Relaxed structures from a DFT study of a neutral Si atom on Ge's site in clean Ge(001)-2×1

They can include metastable forms and reference structures, such as a clean host or a free molecule. Learned potentials proposed many of the starting structures, and made any amorphous part.

A slab (Ge111H16Si), relaxed in r2SCAN+rVV10 with the first 32 atoms held:
128
Lattice="11.3144 0 0 0 11.3144 0 0 0 32.5" pbc="T T F"
H 3.415 0.586 6
H 9.072 0.586 6
H 5.071 2.242 6
H 10.728 2.242 6
H 0.586 3.415 6
H 6.244 3.415 6
H 2.242 5.071 6
H 7.899 5.071 6
H 3.415 6.244 6
H 9.072 6.244 6
H 5.071 7.899 6
H 10.728 7.899 6
H 0.586 9.072 6
H 6.244 9.072 6
H 2.242 10.728 6
H 7.899 10.728 6
Ge 4.243 1.414 7
Ge 9.9 1.414 7
Ge 1.414 4.243 7
Ge 7.072 4.243 7
Ge 4.243 7.072 7
Ge 9.9 7.072 7
Ge 1.414 9.9 7
Ge 7.072 9.9 7
Ge 0 0 8.414
Ge 5.657 0 8.414
Ge 2.829 2.829 8.414
Ge 8.486 2.829 8.414
Ge 0 5.657 8.414
Ge 5.657 5.657 8.414
Ge 2.829 8.486 8.414
Ge 8.486 8.486 8.414
Ge 1.415 1.415 9.818
Ge 7.071 1.414 9.825
Ge 4.243 4.243 9.824
Ge 9.9 4.243 9.818
Ge 1.414 7.071 9.825
Ge 7.072 7.072 9.818
Ge 4.242 9.9 9.818
Ge 9.9 9.9 9.824
Ge 2.828 0 11.226
Ge 8.486 0 11.238
Ge 0 2.829 11.225
Ge 5.657 2.829 11.238
Ge 2.829 5.657 11.238
Ge 8.486 5.657 11.225
Ge 0 8.486 11.238
Ge 5.657 8.486 11.225
Ge 4.238 1.409 12.644
Ge 9.906 1.419 12.644
Ge 1.409 4.238 12.644
Ge 7.076 4.249 12.644
Ge 4.249 7.076 12.644
Ge 9.895 7.066 12.644
Ge 1.419 9.906 12.644
Ge 7.066 9.895 12.644
Ge 0.005 0.005 14.058
Ge 2.817 2.817 14.056
Ge 8.497 2.841 14.055
Ge 5.662 5.662 14.058
Ge 11.31 5.653 14.057
Ge 2.841 8.497 14.055
Ge 8.474 8.474 14.055
Ge 5.653 11.31 14.057
Ge 7.076 1.42 15.445
Ge 4.237 4.238 15.446
Ge 1.419 7.077 15.445
Ge 9.894 9.895 15.444
Ge 1.412 1.41 15.493
Ge 9.904 4.246 15.493
Ge 7.069 7.068 15.495
Ge 4.247 9.903 15.493
Ge 8.484 0 16.847
Ge 5.657 2.83 16.849
Ge 2.827 5.657 16.849
Ge 0 8.487 16.847
Ge 2.83 -0.001 16.916
Ge 0 2.828 16.916
Ge 8.488 5.656 16.917
Ge 5.658 8.486 16.917
Ge 4.269 1.438 18.296
Ge 9.877 1.387 18.293
Ge 7.048 4.218 18.298
Ge 1.438 4.267 18.297
Ge 4.219 7.045 18.296
Ge 9.929 7.095 18.296
Ge 1.389 9.876 18.295
Ge 7.095 9.926 18.297
Ge 5.676 0.02 19.715
Ge 8.427 2.763 19.708
Ge 2.888 2.887 19.707
Ge 5.639 5.639 19.712
Ge 0.02 5.675 19.715
Ge 2.766 8.424 19.707
Ge 8.549 8.547 19.705
Ge 11.296 11.296 19.711
Ge 1.434 1.446 21.011
Ge 9.868 4.217 21.008
Ge 7.095 7.107 21.007
Ge 4.207 9.879 21.007
Ge 7.051 1.389 21.238
Ge 4.268 4.262 21.23
Ge 1.395 7.045 21.238
Ge 9.928 9.922 21.232
Ge 2.821 0.005 22.403
Ge 11.31 2.837 22.405
Ge 8.48 5.662 22.397
Ge 5.652 8.497 22.397
Ge 5.661 2.831 22.687
Ge 2.839 5.654 22.688
Ge 0.004 8.486 22.689
Ge 8.494 11.312 22.69
Ge 4.097 1.43 24.004
Ge 9.883 1.568 24.012
Ge 1.455 4.081 24.012
Ge 7.207 4.238 24.023
Ge 9.755 7.081 24.001
Ge 4.259 7.194 24.017
Ge 7.105 9.737 24.007
Ge 1.582 9.863 24.015
Si 6.377 6.357 24.705
Ge 0.709 0.69 24.797
Ge 10.631 4.95 24.795
Ge 4.973 10.607 24.794
Ge 2.401 2.378 25.619
Ge 8.925 3.274 25.618
Ge 8.002 7.98 25.581
Ge 3.293 8.906 25.617

A slab (Ge111H16Si), relaxed in r2SCAN+rVV10 with the first 32 atoms held:
128
Lattice="11.3144 0 0 0 11.3144 0 0 0 32.5" pbc="T T F"
H 3.415 0.586 6
H 9.072 0.586 6
H 5.071 2.242 6
H 10.728 2.242 6
H 0.586 3.415 6
H 6.244 3.415 6
H 2.242 5.071 6
H 7.899 5.071 6
H 3.415 6.244 6
H 9.072 6.244 6
H 5.071 7.899 6
H 10.728 7.899 6
H 0.586 9.072 6
H 6.244 9.072 6
H 2.242 10.728 6
H 7.899 10.728 6
Ge 4.243 1.414 7
Ge 9.9 1.414 7
Ge 1.414 4.243 7
Ge 7.072 4.243 7
Ge 4.243 7.072 7
Ge 9.9 7.072 7
Ge 1.414 9.9 7
Ge 7.072 9.9 7
Ge 0 0 8.414
Ge 5.657 0 8.414
Ge 2.829 2.829 8.414
Ge 8.486 2.829 8.414
Ge 0 5.657 8.414
Ge 5.657 5.657 8.414
Ge 2.829 8.486 8.414
Ge 8.486 8.486 8.414
Ge 1.414 1.414 9.818
Ge 7.072 1.414 9.825
Ge 4.243 4.243 9.825
Ge 9.9 4.243 9.817
Ge 1.414 7.072 9.825
Ge 7.071 7.071 9.818
Ge 4.243 9.901 9.817
Ge 9.9 9.9 9.825
Ge 2.829 0 11.225
Ge 8.486 0 11.239
Ge -0.001 2.829 11.225
Ge 5.657 2.829 11.239
Ge 2.829 5.657 11.239
Ge 8.486 5.657 11.225
Ge 0 8.485 11.239
Ge 5.656 8.486 11.225
Ge 4.237 1.409 12.644
Ge 9.905 1.42 12.644
Ge 1.409 4.237 12.644
Ge 7.078 4.248 12.644
Ge 4.248 7.078 12.644
Ge 9.895 7.065 12.644
Ge 1.42 9.905 12.644
Ge 7.065 9.894 12.644
Ge 0.011 0.011 14.056
Ge 2.824 2.824 14.057
Ge 8.49 2.833 14.059
Ge 11.303 5.645 14.057
Ge 5.67 5.67 14.055
Ge 2.833 8.491 14.059
Ge 8.479 8.48 14.056
Ge 5.646 11.303 14.057
Ge 7.066 1.411 15.447
Ge 4.248 4.25 15.441
Ge 1.409 7.068 15.447
Ge 9.902 9.904 15.442
Ge 1.418 1.417 15.493
Ge 9.898 4.238 15.495
Ge 7.076 7.075 15.496
Ge 4.24 9.896 15.495
Ge 5.655 2.833 16.847
Ge 2.832 5.659 16.847
Ge 11.309 8.487 16.847
Ge 8.486 11.313 16.847
Ge 2.828 -0.001 16.917
Ge 0.001 2.827 16.918
Ge 8.488 5.656 16.919
Ge 5.658 8.486 16.919
Ge 4.267 1.442 18.294
Ge 9.877 1.384 18.296
Ge 7.047 4.216 18.297
Ge 1.445 4.267 18.292
Ge 4.22 7.047 18.3
Ge 9.926 7.096 18.301
Ge 1.385 9.874 18.294
Ge 7.099 9.925 18.299
Ge 5.718 0.066 19.707
Ge 2.846 2.847 19.713
Ge 8.468 2.803 19.706
Ge 5.603 5.6 19.713
Ge 0.07 5.715 19.706
Ge 2.804 8.469 19.708
Ge 8.504 8.504 19.717
Ge 11.256 11.252 19.715
Ge 1.38 1.397 21.017
Ge 9.925 4.269 20.993
Ge 7.038 7.056 21.024
Ge 4.252 9.943 20.996
Ge 7.1 1.436 21.239
Ge 4.224 4.217 21.231
Ge 1.442 7.093 21.239
Ge 9.879 9.872 21.241
Ge 2.825 0.012 22.406
Ge 11.302 2.841 22.403
Ge 8.501 5.659 22.391
Ge 5.636 8.515 22.394
Ge 5.658 2.826 22.689
Ge 2.835 5.647 22.689
Ge 0.003 8.477 22.697
Ge 8.486 11.307 22.696
Ge 4.286 1.248 24.019
Ge 10.062 1.381 24.012
Ge 1.268 4.254 24.009
Ge 7.068 4.396 23.991
Ge 9.945 6.888 24.019
Ge 4.414 7.038 24.001
Ge 6.908 9.917 24.013
Ge 1.41 10.042 24.006
Ge 7.782 7.754 24.749
Ge 2.144 2.113 24.79
Ge 9.199 3.516 24.818
Ge 3.545 9.17 24.819
Si 6.156 6.13 25.443
Ge 0.454 0.428 25.615
Ge 10.899 5.204 25.637
Ge 5.233 10.87 25.639

A slab (Ge111H16Si), relaxed in r2SCAN+rVV10 with the first 32 atoms held:
128
Lattice="11.3144 0 0 0 11.3144 0 0 0 32.5" pbc="T T F"
H 3.415 0.586 6
H 9.072 0.586 6
H 5.071 2.242 6
H 10.728 2.242 6
H 0.586 3.415 6
H 6.244 3.415 6
H 2.242 5.071 6
H 7.899 5.071 6
H 3.415 6.244 6
H 9.072 6.244 6
H 5.071 7.899 6
H 10.728 7.899 6
H 0.586 9.072 6
H 6.244 9.072 6
H 2.242 10.728 6
H 7.899 10.728 6
Ge 4.243 1.414 7
Ge 9.9 1.414 7
Ge 1.414 4.243 7
Ge 7.072 4.243 7
Ge 4.243 7.072 7
Ge 9.9 7.072 7
Ge 1.414 9.9 7
Ge 7.072 9.9 7
Ge 0 0 8.414
Ge 5.657 0 8.414
Ge 2.829 2.829 8.414
Ge 8.486 2.829 8.414
Ge 0 5.657 8.414
Ge 5.657 5.657 8.414
Ge 2.829 8.486 8.414
Ge 8.486 8.486 8.414
Ge 1.415 1.414 9.818
Ge 7.072 1.414 9.825
Ge 4.243 4.243 9.825
Ge 9.9 4.243 9.818
Ge 1.414 7.071 9.824
Ge 7.072 7.072 9.818
Ge 4.243 9.9 9.818
Ge 9.9 9.9 9.824
Ge 2.828 0 11.226
Ge 8.486 0 11.238
Ge 0 2.829 11.225
Ge 5.658 2.829 11.238
Ge 2.829 5.657 11.238
Ge 8.485 5.657 11.225
Ge 0 8.486 11.238
Ge 5.657 8.486 11.225
Ge 4.238 1.409 12.644
Ge 9.906 1.419 12.644
Ge 1.409 4.238 12.644
Ge 7.076 4.249 12.645
Ge 4.249 7.076 12.644
Ge 9.895 7.066 12.643
Ge 1.419 9.906 12.644
Ge 7.066 9.895 12.644
Ge 0.004 0.005 14.058
Ge 2.818 2.817 14.055
Ge 8.498 2.84 14.056
Ge 5.661 5.662 14.058
Ge 11.309 5.653 14.057
Ge 2.841 8.497 14.055
Ge 8.474 8.474 14.055
Ge 5.653 11.31 14.057
Ge 7.076 1.42 15.445
Ge 4.237 4.239 15.447
Ge 1.418 7.077 15.444
Ge 9.894 9.895 15.445
Ge 1.412 1.41 15.493
Ge 9.905 4.246 15.494
Ge 7.069 7.068 15.494
Ge 4.248 9.903 15.493
Ge 8.484 0 16.848
Ge 5.657 2.83 16.849
Ge 2.826 5.658 16.849
Ge 0 8.487 16.847
Ge 2.83 -0.001 16.916
Ge 0.003 2.829 16.917
Ge 8.486 5.655 16.915
Ge 5.658 8.487 16.917
Ge 4.27 1.437 18.296
Ge 9.878 1.387 18.293
Ge 7.047 4.218 18.298
Ge 1.441 4.267 18.3
Ge 4.218 7.046 18.294
Ge 9.926 7.094 18.292
Ge 1.391 9.874 18.295
Ge 7.095 9.927 18.299
Ge 5.675 0.021 19.717
Ge 8.428 2.764 19.706
Ge 2.894 2.887 19.712
Ge 5.635 5.639 19.71
Ge 0.017 5.677 19.711
Ge 2.771 8.425 19.709
Ge 8.547 8.543 19.705
Ge 11.297 11.295 19.709
Ge 1.436 1.445 21.008
Ge 9.868 4.219 21.007
Ge 7.09 7.104 21.006
Ge 4.209 9.881 21.015
Ge 7.05 1.393 21.237
Ge 4.274 4.262 21.24
Ge 1.393 7.045 21.232
Ge 9.927 9.92 21.228
Ge 2.826 0.016 22.407
Ge 11.308 2.832 22.399
Ge 8.468 5.654 22.4
Ge 5.65 8.49 22.404
Ge 5.691 2.852 22.704
Ge 2.826 5.65 22.686
Ge 0.004 8.485 22.682
Ge 8.488 11.304 22.681
Ge 4.111 1.441 24.006
Ge 9.871 1.565 23.998
Ge 1.443 4.074 24.012
Si 7.248 4.235 23.964
Ge 9.751 7.086 23.999
Ge 4.231 7.206 24.006
Ge 7.111 9.73 24.012
Ge 1.575 9.872 24.01
Ge 0.698 0.694 24.798
Ge 10.608 4.943 24.779
Ge 6.373 6.311 24.767
Ge 4.976 10.607 24.786
Ge 2.399 2.378 25.617
Ge 8.88 3.284 25.558
Ge 8.045 8.011 25.613
Ge 3.286 8.918 25.611

A slab (Ge111H16Si), relaxed in r2SCAN+rVV10 with the first 32 atoms held:
128
Lattice="11.3144 0 0 0 11.3144 0 0 0 32.5" pbc="T T F"
H 3.415 0.586 6
H 9.072 0.586 6
H 5.071 2.242 6
H 10.728 2.242 6
H 0.586 3.415 6
H 6.244 3.415 6
H 2.242 5.071 6
H 7.899 5.071 6
H 3.415 6.244 6
H 9.072 6.244 6
H 5.071 7.899 6
H 10.728 7.899 6
H 0.586 9.072 6
H 6.244 9.072 6
H 2.242 10.728 6
H 7.899 10.728 6
Ge 4.243 1.414 7
Ge 9.9 1.414 7
Ge 1.414 4.243 7
Ge 7.072 4.243 7
Ge 4.243 7.072 7
Ge 9.9 7.072 7
Ge 1.414 9.9 7
Ge 7.072 9.9 7
Ge 0 0 8.414
Ge 5.657 0 8.414
Ge 2.829 2.829 8.414
Ge 8.486 2.829 8.414
Ge 0 5.657 8.414
Ge 5.657 5.657 8.414
Ge 2.829 8.486 8.414
Ge 8.486 8.486 8.414
Ge 1.414 1.414 9.818
Ge 7.072 1.414 9.825
Ge 4.243 4.243 9.825
Ge 9.9 4.243 9.818
Ge 1.414 7.072 9.824
Ge 7.071 7.071 9.818
Ge 4.243 9.9 9.818
Ge 9.9 9.9 9.824
Ge 2.829 0 11.226
Ge 8.486 0 11.238
Ge 0 2.828 11.225
Ge 5.658 2.829 11.238
Ge 2.829 5.657 11.238
Ge 8.486 5.657 11.225
Ge 0 8.486 11.238
Ge 5.657 8.486 11.225
Ge 4.238 1.41 12.644
Ge 9.905 1.42 12.644
Ge 1.409 4.237 12.643
Ge 7.077 4.248 12.645
Ge 4.248 7.077 12.644
Ge 9.895 7.067 12.644
Ge 1.42 9.905 12.644
Ge 7.066 9.894 12.643
Ge 0.012 0.012 14.056
Ge 2.824 2.825 14.057
Ge 8.49 2.833 14.058
Ge 11.303 5.645 14.055
Ge 5.669 5.669 14.056
Ge 2.833 8.49 14.058
Ge 8.481 8.481 14.057
Ge 5.646 11.303 14.055
Ge 7.066 1.41 15.446
Ge 4.247 4.249 15.446
Ge 1.408 7.067 15.445
Ge 9.903 9.906 15.445
Ge 1.419 1.417 15.493
Ge 9.898 4.238 15.494
Ge 7.076 7.075 15.494
Ge 4.241 9.896 15.493
Ge 8.486 0.002 16.849
Ge 5.654 2.828 16.848
Ge 2.828 5.66 16.849
Ge 11.311 8.486 16.847
Ge 2.829 -0.001 16.915
Ge 0.003 2.828 16.917
Ge 8.486 5.654 16.915
Ge 5.659 8.487 16.917
Ge 4.266 1.437 18.298
Ge 9.879 1.389 18.297
Ge 7.047 4.214 18.295
Ge 1.444 4.266 18.298
Ge 4.219 7.049 18.296
Ge 9.924 7.094 18.294
Ge 1.39 9.873 18.293
Ge 7.098 9.927 18.299
Ge 5.718 0.063 19.713
Ge 2.849 2.846 19.716
Ge 8.467 2.807 19.71
Ge 5.596 5.594 19.705
Ge 0.06 5.716 19.706
Ge 2.81 8.47 19.71
Ge 8.505 8.503 19.711
Ge 11.258 11.252 19.709
Ge 1.378 1.396 21.014
Ge 9.915 4.278 21.006
Ge 7.031 7.055 21.005
Ge 4.256 9.94 21.011
Ge 7.099 1.438 21.24
Ge 4.229 4.214 21.237
Ge 1.442 7.091 21.228
Ge 9.882 9.871 21.231
Ge 2.828 0.023 22.411
Ge 11.295 2.836 22.402
Ge 8.467 5.663 22.4
Ge 5.637 8.492 22.399
Ge 5.692 2.854 22.704
Ge 2.828 5.648 22.68
Ge 0.01 8.482 22.683
Ge 8.489 11.301 22.685
Ge 4.305 1.26 24.018
Ge 10.055 1.373 24.013
Ge 1.269 4.245 24
Si 7.091 4.401 23.958
Ge 9.948 6.899 24.007
Ge 4.412 7.012 24.005
Ge 6.928 9.893 24.001
Ge 1.413 10.042 24.006
Ge 2.157 2.114 24.79
Ge 9.168 3.517 24.761
Ge 7.805 7.747 24.78
Ge 3.552 9.156 24.795
Ge 0.458 0.431 25.615
Ge 10.872 5.183 25.608
Ge 6.137 6.024 25.562
Ge 5.238 10.85 25.614

A slab (Ge111H16Si), relaxed in r2SCAN+rVV10 with the first 32 atoms held:
128
Lattice="11.3144 0 0 0 11.3144 0 0 0 32.5" pbc="T T F"
H 3.415 0.586 6
H 9.072 0.586 6
H 5.071 2.242 6
H 10.728 2.242 6
H 0.586 3.415 6
H 6.244 3.415 6
H 2.242 5.071 6
H 7.899 5.071 6
H 3.415 6.244 6
H 9.072 6.244 6
H 5.071 7.899 6
H 10.728 7.899 6
H 0.586 9.072 6
H 6.244 9.072 6
H 2.242 10.728 6
H 7.899 10.728 6
Ge 4.243 1.414 7
Ge 9.9 1.414 7
Ge 1.414 4.243 7
Ge 7.072 4.243 7
Ge 4.243 7.072 7
Ge 9.9 7.072 7
Ge 1.414 9.9 7
Ge 7.072 9.9 7
Ge 0 0 8.414
Ge 5.657 0 8.414
Ge 2.829 2.829 8.414
Ge 8.486 2.829 8.414
Ge 0 5.657 8.414
Ge 5.657 5.657 8.414
Ge 2.829 8.486 8.414
Ge 8.486 8.486 8.414
Ge 1.414 1.415 9.818
Ge 7.071 1.414 9.825
Ge 4.243 4.243 9.825
Ge 9.9 4.243 9.818
Ge 1.414 7.071 9.825
Ge 7.072 7.072 9.818
Ge 4.243 9.9 9.818
Ge 9.9 9.9 9.825
Ge 2.828 0 11.225
Ge 8.486 0 11.238
Ge 0 2.829 11.225
Ge 5.657 2.829 11.239
Ge 2.829 5.657 11.238
Ge 8.486 5.657 11.225
Ge 0 8.486 11.238
Ge 5.657 8.486 11.225
Ge 4.237 1.408 12.645
Ge 9.906 1.419 12.644
Ge 1.409 4.238 12.644
Ge 7.077 4.249 12.645
Ge 4.249 7.076 12.644
Ge 9.895 7.066 12.644
Ge 1.419 9.906 12.644
Ge 7.066 9.895 12.644
Ge 0.004 0.005 14.057
Ge 2.816 2.817 14.056
Ge 8.498 2.841 14.056
Ge 5.662 5.663 14.058
Ge 11.31 5.652 14.057
Ge 2.841 8.498 14.055
Ge 8.474 8.474 14.055
Ge 5.652 11.309 14.058
Ge 7.075 1.42 15.444
Ge 4.238 4.238 15.445
Ge 1.419 7.077 15.444
Ge 9.895 9.896 15.444
Ge 1.41 1.411 15.494
Ge 9.905 4.246 15.494
Ge 7.068 7.069 15.494
Ge 4.247 9.902 15.494
Ge 8.484 0.001 16.846
Ge 5.657 2.83 16.849
Ge 2.828 5.657 16.846
Ge 0 8.487 16.847
Ge 2.83 0 16.915
Ge 0 2.828 16.92
Ge 8.486 5.656 16.915
Ge 5.658 8.485 16.92
Ge 4.269 1.438 18.295
Ge 9.872 1.388 18.296
Ge 7.048 4.219 18.297
Ge 1.443 4.268 18.297
Ge 4.219 7.041 18.297
Ge 9.926 7.095 18.293
Ge 1.391 9.875 18.294
Ge 7.096 9.929 18.298
Ge 5.677 0.024 19.716
Ge 8.422 2.766 19.711
Ge 2.894 2.89 19.71
Ge 5.637 5.633 19.716
Ge 0.019 5.676 19.708
Ge 2.771 8.424 19.706
Ge 8.546 8.546 19.705
Ge 11.294 11.295 19.706
Ge 1.434 1.446 21.002
Ge 9.871 4.219 21.005
Ge 7.092 7.104 21.006
Ge 4.213 9.877 21.007
Ge 7.031 1.409 21.249
Ge 4.288 4.243 21.249
Ge 1.395 7.044 21.228
Ge 9.923 9.924 21.228
Ge 2.826 0.012 22.391
Ge 11.312 2.834 22.4
Ge 8.475 5.655 22.393
Ge 5.653 8.492 22.404
Ge 8.485 0 22.682
Si 5.659 2.825 22.663
Ge 2.835 5.651 22.682
Ge 0.002 8.483 22.681
Ge 4.127 1.452 23.96
Ge 9.88 1.564 24.004
Ge 1.452 4.08 24.008
Ge 7.197 4.188 23.966
Ge 9.752 7.077 23.999
Ge 4.215 7.226 24.005
Ge 7.119 9.732 24.011
Ge 1.574 9.879 24.001
Ge 0.711 0.702 24.786
Ge 10.619 4.938 24.782
Ge 6.347 6.33 24.772
Ge 4.983 10.622 24.766
Ge 2.427 2.378 25.594
Ge 8.905 3.264 25.59
Ge 8.047 8.01 25.611
Ge 3.285 8.947 25.605

A slab (Ge111H16Si), relaxed in r2SCAN+rVV10 with the first 32 atoms held:
128
Lattice="11.3144 0 0 0 11.3144 0 0 0 32.5" pbc="T T F"
H 3.415 0.586 6
H 9.072 0.586 6
H 5.071 2.242 6
H 10.728 2.242 6
H 0.586 3.415 6
H 6.244 3.415 6
H 2.242 5.071 6
H 7.899 5.071 6
H 3.415 6.244 6
H 9.072 6.244 6
H 5.071 7.899 6
H 10.728 7.899 6
H 0.586 9.072 6
H 6.244 9.072 6
H 2.242 10.728 6
H 7.899 10.728 6
Ge 4.243 1.414 7
Ge 9.9 1.414 7
Ge 1.414 4.243 7
Ge 7.072 4.243 7
Ge 4.243 7.072 7
Ge 9.9 7.072 7
Ge 1.414 9.9 7
Ge 7.072 9.9 7
Ge 0 0 8.414
Ge 5.657 0 8.414
Ge 2.829 2.829 8.414
Ge 8.486 2.829 8.414
Ge 0 5.657 8.414
Ge 5.657 5.657 8.414
Ge 2.829 8.486 8.414
Ge 8.486 8.486 8.414
Ge 1.414 1.414 9.818
Ge 7.071 1.415 9.825
Ge 4.243 4.242 9.825
Ge 9.9 4.243 9.818
Ge 1.414 7.072 9.825
Ge 7.071 7.071 9.818
Ge 4.243 9.9 9.818
Ge 9.9 9.9 9.825
Ge 2.829 0 11.225
Ge 8.486 0 11.238
Ge 0 2.828 11.225
Ge 5.657 2.829 11.239
Ge 2.829 5.657 11.238
Ge 8.486 5.658 11.225
Ge 0 8.486 11.238
Ge 5.657 8.486 11.225
Ge 4.237 1.409 12.645
Ge 9.905 1.42 12.644
Ge 1.409 4.237 12.643
Ge 7.078 4.248 12.644
Ge 4.248 7.077 12.644
Ge 9.894 7.067 12.644
Ge 1.42 9.905 12.644
Ge 7.066 9.894 12.643
Ge 0.012 0.012 14.055
Ge 2.823 2.824 14.058
Ge 8.491 2.833 14.058
Ge 11.303 5.645 14.055
Ge 5.669 5.669 14.056
Ge 2.833 8.49 14.057
Ge 8.481 8.482 14.057
Ge 5.646 11.302 14.056
Ge 7.065 1.411 15.444
Ge 4.247 4.248 15.445
Ge 1.408 7.067 15.444
Ge 9.904 9.906 15.445
Ge 1.417 1.417 15.494
Ge 9.899 4.238 15.494
Ge 7.076 7.075 15.494
Ge 4.241 9.894 15.494
Ge 8.485 0.004 16.846
Ge 5.654 2.829 16.848
Ge 2.828 5.659 16.846
Ge 11.312 8.486 16.846
Ge 0.002 2.828 16.921
Ge 8.487 5.655 16.915
Ge 5.659 8.485 16.92
Ge 2.83 11.313 16.915
Ge 4.267 1.437 18.297
Ge 9.873 1.39 18.3
Ge 7.048 4.215 18.294
Ge 1.446 4.266 18.297
Ge 4.22 7.042 18.298
Ge 9.925 7.094 18.295
Ge 1.391 9.873 18.292
Ge 7.099 9.928 18.295
Ge 5.721 0.063 19.711
Ge 2.853 2.848 19.716
Ge 8.462 2.809 19.716
Ge 5.598 5.589 19.711
Ge 0.063 5.714 19.706
Ge 2.81 8.467 19.708
Ge 8.504 8.505 19.707
Ge 11.256 11.252 19.705
Ge 1.376 1.4 21.006
Ge 9.916 4.28 21.007
Ge 7.032 7.058 21.004
Ge 4.259 9.936 21.005
Ge 7.08 1.452 21.249
Ge 4.245 4.194 21.249
Ge 1.445 7.088 21.228
Ge 9.88 9.874 21.228
Ge 2.825 0.021 22.394
Ge 11.299 2.838 22.403
Ge 8.468 5.668 22.395
Ge 5.641 8.495 22.4
Si 5.665 2.822 22.664
Ge 2.838 5.646 22.681
Ge 0.008 8.48 22.681
Ge 8.489 11.31 22.681
Ge 4.313 1.278 23.97
Ge 10.074 1.357 24.012
Ge 1.269 4.256 24.001
Ge 7.043 4.35 23.96
Ge 9.938 6.902 24.007
Ge 4.411 7.023 24.011
Ge 6.932 9.905 23.999
Ge 1.42 10.042 23.996
Ge 2.169 2.124 24.77
Ge 9.187 3.492 24.766
Ge 7.798 7.76 24.783
Ge 3.558 9.17 24.782
Ge 0.485 0.43 25.61
Ge 10.868 5.186 25.607
Ge 6.117 6.05 25.593
Ge 5.236 10.881 25.591

A slab (Ge111H16Si), relaxed in r2SCAN+rVV10 with the first 32 atoms held:
128
Lattice="11.3144 0 0 0 11.3144 0 0 0 32.5" pbc="T T F"
H 3.415 0.586 6
H 9.072 0.586 6
H 5.071 2.242 6
H 10.728 2.242 6
H 0.586 3.415 6
H 6.244 3.415 6
H 2.242 5.071 6
H 7.899 5.071 6
H 3.415 6.244 6
H 9.072 6.244 6
H 5.071 7.899 6
H 10.728 7.899 6
H 0.586 9.072 6
H 6.244 9.072 6
H 2.242 10.728 6
H 7.899 10.728 6
Ge 4.243 1.414 7
Ge 9.9 1.414 7
Ge 1.414 4.243 7
Ge 7.072 4.243 7
Ge 4.243 7.072 7
Ge 9.9 7.072 7
Ge 1.414 9.9 7
Ge 7.072 9.9 7
Ge 0 0 8.414
Ge 5.657 0 8.414
Ge 2.829 2.829 8.414
Ge 8.486 2.829 8.414
Ge 0 5.657 8.414
Ge 5.657 5.657 8.414
Ge 2.829 8.486 8.414
Ge 8.486 8.486 8.414
Ge 1.414 1.415 9.818
Ge 7.071 1.414 9.824
Ge 4.243 4.243 9.824
Ge 9.9 4.243 9.818
Ge 1.414 7.071 9.824
Ge 7.072 7.072 9.818
Ge 4.243 9.9 9.818
Ge 9.9 9.9 9.824
Ge 2.828 0 11.226
Ge 8.486 0 11.238
Ge 0 2.829 11.226
Ge 5.657 2.828 11.238
Ge 2.829 5.657 11.238
Ge 8.486 5.657 11.227
Ge 0 8.486 11.238
Ge 5.657 8.486 11.226
Ge 4.238 1.409 12.644
Ge 9.905 1.419 12.644
Ge 1.409 4.238 12.644
Ge 7.076 4.247 12.645
Ge 4.248 7.076 12.644
Ge 9.896 7.067 12.645
Ge 1.419 9.905 12.644
Ge 7.066 9.895 12.644
Ge 0.004 0.005 14.057
Ge 2.817 2.817 14.056
Ge 8.496 2.839 14.057
Ge 5.661 5.661 14.058
Ge 11.311 5.653 14.058
Ge 2.84 8.497 14.055
Ge 8.475 8.476 14.057
Ge 5.653 11.309 14.057
Ge 7.076 1.417 15.448
Ge 4.237 4.238 15.447
Ge 1.42 7.077 15.447
Ge 9.895 9.898 15.448
Ge 1.411 1.41 15.492
Ge 9.903 4.247 15.491
Ge 7.069 7.067 15.491
Ge 4.246 9.903 15.492
Ge 5.656 2.828 16.849
Ge 0.001 8.489 16.849
Ge 2.829 0 16.915
Ge 8.485 0 16.855
Ge -0.001 2.829 16.912
Ge 2.828 5.657 16.852
Ge 8.486 5.657 16.915
Ge 5.658 8.485 16.912
Ge 4.267 1.436 18.297
Ge 9.877 1.395 18.298
Ge 7.047 4.217 18.295
Ge 1.434 4.267 18.296
Ge 4.224 7.046 18.295
Ge 9.926 7.097 18.294
Ge 1.391 9.878 18.298
Ge 7.095 9.918 18.299
Ge 5.676 0.014 19.712
Ge 8.431 2.776 19.713
Ge 2.885 2.888 19.706
Ge 5.643 5.639 19.711
Ge 0.015 5.676 19.711
Ge 2.774 8.425 19.706
Ge 8.542 8.536 19.713
Ge 11.296 11.3 19.711
Ge 1.433 1.451 21.015
Ge 9.848 4.252 21.027
Ge 7.117 7.07 21.028
Ge 4.217 9.87 21.015
Ge 7.052 1.388 21.226
Ge 4.266 4.265 21.225
Ge 1.394 7.047 21.225
Ge 9.923 9.923 21.226
Ge 2.823 0.003 22.405
Ge 11.299 2.847 22.405
Si 8.482 5.66 22.39
Ge 5.666 8.477 22.406
Ge 5.662 2.829 22.671
Ge 2.83 5.655 22.68
Ge 11.312 8.481 22.672
Ge 8.488 11.312 22.683
Ge 7.244 4.249 23.943
Ge 9.735 7.053 23.94
Ge 4.106 1.429 24.004
Ge 9.871 1.572 24.006
Ge 1.464 4.076 24.015
Ge 4.206 7.228 24.012
Ge 7.115 9.733 24.011
Ge 1.559 9.871 24.008
Ge 0.696 0.698 24.792
Ge 10.627 4.931 24.77
Ge 6.355 6.369 24.774
Ge 4.974 10.602 24.791
Ge 2.403 2.371 25.616
Ge 8.906 3.283 25.591
Ge 8.078 8.018 25.593
Ge 3.266 8.932 25.615
